Relaxed crystal structures

Na2RuOsO6 (P21/c), relaxed in r2SCAN:
{"group": "P2_1/n", "cell": {"a": 5.294, "b": 5.363, "c": 7.538, "beta": 90.04}, "sites": [["Na", "4e", 0.9902, 0.041, 0.2501], ["Ru", "2b", 0.5, 0, 0], ["Os", "2c", 0, 0.5, 0], ["O", "4e", 0.0831, 0.4869, 0.2484], ["O", "4e", 0.7077, 0.2939, 0.0423], ["O", "4e", 0.2036, 0.2089, 0.9581]]}

LaOsTcO6 (P-31c), relaxed in r2SCAN:
{"group": "P-31c", "cell": {"a": 5.259, "c": 10.29}, "sites": [["La", "2b", 0, 0, 0], ["Tc", "2c", "1/3", "2/3", 0.25], ["Os", "2d", "2/3", "1/3", 0.25], ["O", "12i", 0.3709, 0.006, 0.1454]]}

Sr3Os2Tc2O12 (C2), relaxed in r2SCAN:
{"group": "C2", "cell": {"a": 7.777, "b": 7.857, "c": 7.802, "beta": 90.01}, "sites": [["Sr", "2a", 0, 0, 0], ["Sr", "2a", 0, 0.498, 0], ["Sr", "2b", 0, 0.0052, 0.5], ["Os", "4c", 0.2499, 0.2512, 0.7448], ["Tc", "4c", 0.2503, 0.2512, 0.2568], ["O", "4c", 0.0018, 0.2589, 0.7282], ["O", "4c", 0.002, 0.7431, 0.2172], ["O", "4c", 0.2232, 0.2522, 0.9983], ["O", "4c", 0.2304, -0.0009, 0.2442], ["O", "4c", 0.2303, 0.003, 0.7558], ["O", "4c", 0.2233, 0.7507, 0.4977]]}

NiFe2OsO6 (R3), relaxed in r2SCAN:
{"group": "R3", "cell": {"a": 5.012, "c": 14.016}, "sites": [["Os", "3a", 0, 0, 0.158], ["Ni", "3a", 0, 0, 0.357], ["Fe", "3a", 0, 0, 0.6522], ["Fe", "3a", 0, 0, 0.8561], ["O", "9b", 0.3046, -0.0065, 0.253], ["O", "9b", 0.6824, -0.0123, 0.7539]]}

CoOsSbO6 (P42nm), relaxed in r2SCAN:
{"group": "P4_2nm", "cell": {"a": 4.574, "c": 9.357}, "sites": [["Co", "2a", 0, 0, 0], ["Os", "2a", 0, 0, 0.3367], ["Sb", "2a", 0, 0, 0.67], ["O", "4c", 0.3068, 0.3068, 0.9997], ["O", "4c", 0.3001, 0.3001, 0.3333], ["O", "4c", 0.3075, 0.3075, 0.672]]}

CoOsTaO6 (P42nm), relaxed in r2SCAN:
{"group": "P4_2nm", "cell": {"a": 4.662, "c": 9.112}, "sites": [["Co", "2a", 0, 0, 0], ["Os", "2a", 0, 0, 0.3373], ["Ta", "2a", 0, 0, 0.6736], ["O", "4c", 0.3069, 0.3069, 1.0021], ["O", "4c", 0.2939, 0.2939, 0.3283], ["O", "4c", 0.3014, 0.3014, 0.6776]]}

CoOsNbO6 (P42nm), relaxed in r2SCAN:
{"group": "P4_2nm", "cell": {"a": 4.667, "c": 9.086}, "sites": [["Co", "2a", 0, 0, 0], ["Os", "2a", 0, 0, 0.3381], ["Nb", "2a", 0, 0, 0.6752], ["O", "4c", 0.3066, 0.3066, 0.0021], ["O", "4c", 0.293, 0.293, 0.3292], ["O", "4c", 0.302, 0.302, 0.6779]]}
